Relaxed point defects in HfTi5N5 (C2/m)

Each is one defect in a periodic cell, named by the atoms that it adds and removes. Nearby atoms may have rearranged, and its site needn't be the most stable one. Unless it was free, the lattice is the bulk crystal's, which may come from another functional.

Co in place of one Hf atom (CoHf7N40Ti40, net moment 2.9 μB), relaxed in r2SCAN:
88
Lattice="9.5902 0 -0.0013 1.9246 8.6274 -5.728 -1.9246 8.6274 5.728" pbc="T T T"
Ti 4.69 8.629 -4.836
N 9.57 8.629 -4.742
Ti 2.95 6.518 -3.848
N 7.691 6.478 -3.786
N 2.894 8.629 -3.774
Ti 7.743 8.629 -3.8
Ti 2.95 10.74 -3.848
N 7.691 10.78 -3.786
Ti 0.965 4.315 -2.863
Ti 5.744 6.472 -2.865
Ti 10.569 8.629 -2.921
Ti 5.744 10.786 -2.865
N 3.828 6.474 -1.955
N 8.643 8.629 -1.956
N 3.828 10.784 -1.955
Ti 3.747 4.309 -1.908
N 8.634 4.308 -1.948
Ti 8.533 6.487 -1.921
Ti 3.748 8.629 -1.881
Ti 8.533 10.771 -1.92
Ti 3.747 12.95 -1.908
N 8.634 12.95 -1.948
N 6.755 2.141 -0.968
N 1.941 4.307 -0.975
N 6.736 6.468 -0.976
N 1.944 8.629 -0.978
N 6.736 10.79 -0.976
N 1.941 12.951 -0.975
N 6.755 15.117 -0.968
Ti 1.922 2.126 -0.902
Ti 6.768 4.301 -0.919
Ti 1.968 6.477 -0.92
Ti 6.751 8.629 -0.932
Ti 1.968 10.781 -0.92
Ti 6.768 12.957 -0.919
Ti 1.922 15.132 -0.903
Co 0.003 0.002 0.001
N 4.798 0.002 0.001
Hf 4.798 2.143 0
N 0.003 2.155 0.001
Hf 0.003 4.329 0.001
N 4.798 4.309 0
N 0.003 6.475 0.001
Hf 4.798 6.462 0
Hf 0.003 8.629 0.001
N 4.798 8.629 0
N 0.003 10.783 0.001
Hf 4.798 10.796 0
Hf 0.003 12.929 0.001
N 4.798 12.949 0
N 0.003 15.103 0.001
Hf 4.798 15.115 0
Ti 7.674 2.126 0.903
Ti 2.828 4.301 0.92
Ti 7.627 6.477 0.92
Ti 2.844 8.629 0.933
Ti 7.627 10.781 0.92
Ti 2.828 12.957 0.92
Ti 7.674 15.132 0.904
N 2.842 2.141 0.969
N 7.655 4.307 0.976
N 2.86 6.468 0.977
N 7.652 8.629 0.979
N 2.86 10.79 0.977
N 7.655 12.951 0.976
N 2.842 15.117 0.969
N 0.962 4.308 1.949
Ti 5.848 4.309 1.909
Ti 1.063 6.487 1.921
Ti 5.848 8.629 1.882
Ti 1.063 10.771 1.921
N 0.962 12.95 1.949
Ti 5.848 12.95 1.909
N 5.768 6.474 1.956
N 0.953 8.629 1.956
N 5.768 10.784 1.956
Ti -0.96 4.315 2.865
Ti 3.852 6.472 2.866
Ti -0.972 8.629 2.922
Ti 3.852 10.786 2.866
N 1.905 6.478 3.786
Ti 6.646 6.518 3.848
Ti 1.853 8.629 3.801
N 6.701 8.629 3.775
Ti 6.646 10.739 3.849
N 1.905 10.78 3.786
N 0.026 8.629 4.743
Ti 4.906 8.629 4.837

Co in place of one Ti atom (CoHf8N40Ti39, net moment 2.3 μB), relaxed in r2SCAN:
88
Lattice="9.5902 0 -0.0013 1.9246 8.6274 -5.728 -1.9246 8.6274 5.728" pbc="T T T"
Hf 11.505 8.629 -5.706
Ti 4.79 8.629 -4.838
N 9.554 8.629 -4.799
Ti 2.977 6.513 -3.815
N 7.696 6.487 -3.781
N 2.921 8.629 -3.791
Ti 7.811 8.629 -3.807
Ti 2.977 10.745 -3.815
N 7.696 10.771 -3.781
Ti 0.965 4.339 -2.863
Ti 5.76 6.465 -2.864
Co 0.965 8.631 -2.863
Ti 5.76 10.793 -2.864
Ti 0.965 12.919 -2.863
Ti 3.738 4.326 -1.916
N 8.636 4.315 -1.947
N 3.824 6.487 -1.947
Ti 8.544 6.514 -1.912
Ti 3.709 8.629 -1.92
N 8.599 8.629 -1.937
Ti 8.544 10.744 -1.912
N 3.824 10.771 -1.947
Ti 3.738 12.932 -1.916
N 8.636 12.943 -1.947
N 6.741 2.165 -0.973
N 1.941 4.317 -0.978
N 6.74 6.474 -0.977
N 6.74 10.784 -0.977
N 1.941 12.941 -0.978
N 6.741 15.093 -0.973
Ti 1.964 2.153 -0.914
Ti 6.761 4.322 -0.917
Ti 1.963 6.503 -0.915
N 1.967 8.629 -0.928
Ti 6.73 8.629 -0.889
Ti 1.963 10.755 -0.915
Ti 6.761 12.936 -0.917
Ti 1.964 15.105 -0.914
N 4.801 0.002 -0.002
N 0 2.154 0.011
Hf 4.8 2.16 -0.001
Hf 0.003 4.315 0.001
N 4.798 4.315 0
N 0.006 6.477 -0.009
Hf 4.796 6.471 0.002
Hf 0.015 8.629 -0.021
N 4.795 8.629 0.002
N 0.006 10.781 -0.009
Hf 4.796 10.787 0.002
Hf 0.003 12.943 0.001
N 4.798 12.943 0
N 0 15.104 0.011
Hf 4.8 15.098 -0.001
Ti 7.633 2.128 0.916
Ti 2.835 4.309 0.918
Ti 7.632 6.478 0.915
Ti 7.632 10.78 0.915
Ti 2.835 12.949 0.918
Ti 7.633 15.131 0.916
N 2.856 2.156 0.977
N 7.655 4.313 0.979
N 2.855 6.466 0.974
Ti 2.861 8.629 0.978
N 7.657 8.629 0.973
N 2.855 10.792 0.974
N 7.655 12.945 0.979
N 2.856 15.102 0.977
N 0.96 4.315 1.948
Ti 5.857 4.304 1.917
Ti 1.057 6.482 1.912
N 5.766 6.459 1.946
N 0.962 8.629 1.939
Ti 5.846 8.629 1.921
Ti 1.057 10.776 1.912
N 5.766 10.799 1.946
N 0.96 12.943 1.948
Ti 5.857 12.954 1.917
Ti 3.836 6.468 2.864
Ti -0.96 8.629 2.865
Ti 3.836 10.79 2.864
N 1.906 6.459 3.783
Ti 6.615 6.483 3.817
Ti 1.825 8.629 3.808
N 6.709 8.629 3.79
N 1.906 10.799 3.783
Ti 6.615 10.775 3.817
N 0.015 8.629 4.756
Ti 4.811 8.629 4.751

Co in place of one N atom (CoHf8N39Ti40), relaxed in r2SCAN:
88
Lattice="9.5902 0 -0.0013 1.9246 8.6274 -5.728 -1.9246 8.6274 5.728" pbc="T T T"
Ti 4.846 8.629 -4.901
N 9.553 8.629 -4.763
Ti 2.989 6.378 -3.848
N 7.675 6.463 -3.786
Ti 7.743 8.629 -3.83
N 7.675 10.795 -3.786
Ti 2.989 10.88 -3.848
Co 2.942 8.629 -3.634
Ti 5.738 6.498 -2.869
Ti 5.738 10.76 -2.869
Ti 10.412 8.629 -2.829
N 8.631 4.322 -1.952
N 8.63 12.936 -1.952
Ti 3.747 4.314 -1.914
N 3.842 6.438 -1.928
Ti 8.525 6.466 -1.916
N 8.573 8.629 -1.925
N 3.842 10.82 -1.928
Ti 8.525 10.792 -1.916
Ti 3.747 12.944 -1.914
Ti 3.814 8.629 -1.744
N 6.749 2.166 -0.979
N 1.947 4.325 -0.983
N 6.73 6.471 -0.971
N 6.73 10.787 -0.971
N 1.947 12.933 -0.983
N 6.749 15.092 -0.979
Ti 1.964 2.16 -0.932
Ti 6.758 4.321 -0.921
Ti 1.968 6.489 -0.925
N 1.933 8.629 -0.925
Ti 6.752 8.629 -0.901
Ti 1.968 10.769 -0.925
Ti 6.758 12.937 -0.921
Ti 1.964 15.098 -0.932
Hf 4.809 2.172 -0.01
N 9.594 2.178 -0.02
N 4.798 4.315 -0.001
Hf 9.591 4.33 -0.016
N -0.004 6.478 0.009
Hf 4.801 6.459 0.014
Hf 9.58 8.629 0.011
N -0.004 10.78 0.009
Hf 4.801 10.799 0.014
N 4.798 12.943 -0.001
Hf 9.591 12.928 -0.016
Hf 4.809 15.086 -0.01
N 9.594 15.08 -0.02
N 4.8 8.629 0.084
Ti 7.64 2.154 0.914
Ti 2.842 4.331 0.902
Ti 7.625 6.474 0.919
Ti 7.625 10.784 0.92
Ti 2.843 12.927 0.902
Ti 7.64 15.104 0.914
N 2.874 2.188 0.956
N 7.651 4.316 0.967
N 2.853 6.472 0.976
Ti 2.825 8.629 0.971
N 7.648 8.629 0.988
N 2.853 10.786 0.976
N 7.651 12.942 0.967
N 2.874 15.07 0.956
Ti 5.856 4.308 1.913
N 0.972 4.352 1.938
Ti 1.057 6.473 1.909
N 0.955 8.629 1.948
Ti 5.85 8.629 1.925
Ti 1.057 10.784 1.909
N 0.972 12.906 1.939
Ti 5.856 12.95 1.913
N 5.759 6.466 1.954
N 5.759 10.792 1.954
Ti -0.957 4.313 2.856
Ti 3.839 6.461 2.868
Ti -0.949 8.629 2.858
Ti 3.839 10.796 2.868
Ti -0.957 12.946 2.856
N 1.921 6.469 3.774
Ti 6.623 6.452 3.815
Ti 1.844 8.629 3.797
N 6.709 8.629 3.777
N 1.921 10.789 3.773
Ti 6.623 10.806 3.815
N 0.026 8.629 4.717
Ti 4.821 8.629 4.802
N 2.892 8.629 5.686
Hf 7.649 8.629 5.678
